Relaxed structures from a DFT study of a vacancy of P next to interstitial H in InP (F-43m)

They can include metastable forms, forms that only their symmetry keeps from distorting, and reference structures, such as a clean host or a free molecule. Many lattices were held, and may come from another functional. Learned potentials proposed many of the starting structures, and made any amorphous part.

A supercell with the defect (1 H, 108 In and 107 P atoms), relaxed in r2SCAN:
216
Lattice="0 0 17.7201 0 17.7203 0 -17.7203 0 0" pbc="T T T"
In -5.905 0.011 0.009
In -8.862 2.97 0.002
In -11.818 5.909 0
In -5.91 11.767 0.024
In -8.843 14.754 -0.001
In -2.965 14.758 0.006
In -11.799 17.71 -0.001
In -2.756 8.771 0.089
In -5.954 6.308 0.383
P -1.405 4.386 1.438
P -16.23 1.46 1.468
P -10.333 1.477 1.478
P -4.432 1.497 1.479
P -13.288 4.421 1.477
P -7.413 4.467 1.479
P -16.22 7.383 1.477
P -10.344 7.385 1.475
H -3.071 7.367 1.493
P -13.29 10.347 1.477
P -7.421 10.313 1.469
P -1.413 10.362 1.525
P -16.236 13.301 1.485
P -10.336 13.292 1.473
P -4.432 13.27 1.479
P -13.284 16.241 1.477
P -7.38 16.245 1.477
P -1.487 16.243 1.476
In -5.954 8.476 2.551
In -2.964 0.007 2.949
In -5.908 3.007 2.927
In -2.732 5.991 2.869
In -5.906 14.761 2.947
In -8.841 0.016 2.956
In -17.684 2.925 2.968
In -11.83 2.929 2.956
In -14.753 5.902 2.958
In -8.918 5.87 2.99
In -17.649 8.878 2.984
In -11.818 8.86 2.951
In -14.746 11.834 2.96
In -8.868 11.803 2.953
In -3.007 11.753 2.975
In -0.027 14.75 2.954
In -11.796 14.777 2.956
In -14.773 17.698 2.959
P -4.538 10.11 4.206
P -4.383 4.571 4.289
P -13.301 1.455 4.439
P -7.358 1.506 4.42
P -1.486 1.485 4.425
P -16.226 4.422 4.438
P -13.288 7.383 4.439
P -7.413 7.381 4.393
P -10.352 10.34 4.434
P -13.277 13.309 4.439
P -7.372 13.269 4.419
P -1.511 13.259 4.42
P -16.269 16.232 4.432
P -10.313 16.248 4.433
P -4.431 16.241 4.425
P -10.385 4.4 4.46
P -1.405 7.422 4.474
P -16.203 10.365 4.458
In -2.965 3.03 5.83
In -5.891 11.686 5.784
In -5.898 0.013 5.896
In -14.765 2.936 5.924
In -8.854 2.953 5.907
In -17.684 5.892 5.935
In -11.83 5.904 5.931
In -5.908 5.934 5.852
In -14.744 8.865 5.924
In -8.862 8.858 5.89
In -3.005 8.876 5.852
In -11.812 11.821 5.915
In -0.011 11.817 5.907
In -2.968 14.75 5.903
In -14.776 14.768 5.908
In -8.838 14.756 5.903
In -11.804 17.711 5.911
In -0.021 17.718 5.91
P -4.413 1.522 7.338
P -4.462 13.225 7.316
P -16.259 1.468 7.392
P -10.328 1.472 7.388
P -13.301 4.421 7.405
P -7.358 4.44 7.354
P -1.486 4.435 7.375
P -16.23 7.392 7.4
P -10.333 7.382 7.383
P -4.433 7.381 7.363
P -13.278 10.344 7.402
P -7.376 10.324 7.364
P -1.51 10.33 7.352
P -16.257 13.293 7.386
P -10.323 13.293 7.386
P -13.292 16.241 7.385
P -7.367 16.246 7.378
P -1.498 16.236 7.382
In -2.969 0.015 8.845
In -5.898 2.964 8.847
In -8.841 5.905 8.844
In -5.905 8.851 8.85
In -0.028 8.863 8.843
In -2.973 11.811 8.843
In -5.895 14.739 8.835
In -11.805 2.949 8.869
In -0.021 2.95 8.862
In -14.773 5.901 8.882
In -2.964 5.912 8.853
In -11.799 8.861 8.87
In -14.776 11.817 8.862
In -8.838 11.812 8.851
In -11.81 14.764 8.857
In -0.016 14.768 8.864
In -14.769 17.716 8.864
In -8.849 17.716 8.864
P -13.292 1.475 10.34
P -7.367 1.482 10.334
P -1.498 1.478 10.344
P -16.269 4.428 10.348
P -10.313 4.428 10.332
P -4.431 4.435 10.339
P -13.284 7.383 10.339
P -7.38 7.383 10.336
P -1.487 7.384 10.337
P -16.269 10.339 10.326
P -10.314 10.339 10.339
P -4.433 10.329 10.334
P -13.292 13.292 10.335
P -7.368 13.286 10.34
P -1.5 13.286 10.331
P -16.253 16.243 10.338
P -10.334 16.243 10.337
P -4.438 16.244 10.336
In -11.81 0.003 11.817
In -5.895 0.025 11.841
In -14.776 2.951 11.812
In -8.838 2.957 11.824
In -2.968 2.957 11.83
In -11.796 5.904 11.803
In -5.906 5.914 11.82
In -0.027 5.906 11.83
In -14.779 8.864 11.793
In -8.843 8.861 11.827
In -2.965 8.854 11.822
In -11.805 11.816 11.804
In -5.9 11.803 11.823
In -0.02 11.817 11.814
In -14.77 14.769 11.812
In -8.848 14.771 11.81
In -2.971 14.752 11.828
In -0.016 17.716 11.812
P -16.257 1.474 13.287
P -10.323 1.474 13.288
P -13.277 4.421 13.271
P -7.372 4.441 13.311
P -1.511 4.44 13.321
P -16.236 7.375 13.279
P -10.336 7.387 13.288
P -4.432 7.381 13.31
P -13.305 10.346 13.267
P -7.362 10.33 13.315
P -1.486 10.331 13.301
P -4.417 13.249 13.332
P -16.257 13.295 13.285
P -10.332 13.297 13.283
P -13.292 16.245 13.289
P -7.368 16.24 13.294
P -1.5 16.249 13.294
P -4.462 1.544 13.356
In -14.746 5.9 14.746
In -17.696 8.869 14.749
In -11.833 8.864 14.742
In -14.776 -0.002 14.763
In -8.838 0.009 14.768
In -2.973 0.017 14.77
In -11.812 2.945 14.76
In -0.011 2.953 14.763
In -8.868 5.907 14.777
In -3.007 5.886 14.827
In -5.91 8.836 14.813
In -2.968 11.742 14.838
In -14.768 11.824 14.756
In -8.856 11.82 14.76
In -11.805 14.776 14.764
In -5.9 14.757 14.777
In -0.02 14.767 14.763
In -5.891 3.076 14.894
P -13.278 1.458 16.236
P -16.203 4.402 16.215
P -10.352 4.427 16.24
P -1.413 7.335 16.218
P -13.29 7.382 16.233
P -16.232 10.34 16.24
P -10.387 10.371 16.209
P -13.305 13.312 16.234
P -1.486 13.279 16.25
P -10.314 16.241 16.241
P -16.269 16.254 16.241
P -7.376 1.496 16.256
P -1.51 1.508 16.25
P -7.421 7.391 16.267
P -7.362 13.265 16.25
P -4.433 16.246 16.251
P -4.388 10.201 16.379
P -4.538 4.654 16.47
In -0.027 0.017 17.718
In -14.745 2.936 17.715
In -3.005 3.008 17.705
In -17.649 5.876 17.703
In -14.753 8.865 17.715
In -8.919 8.9 17.68
In -17.696 11.831 17.711
In -11.833 11.838 17.716
In -14.779 14.787 17.716
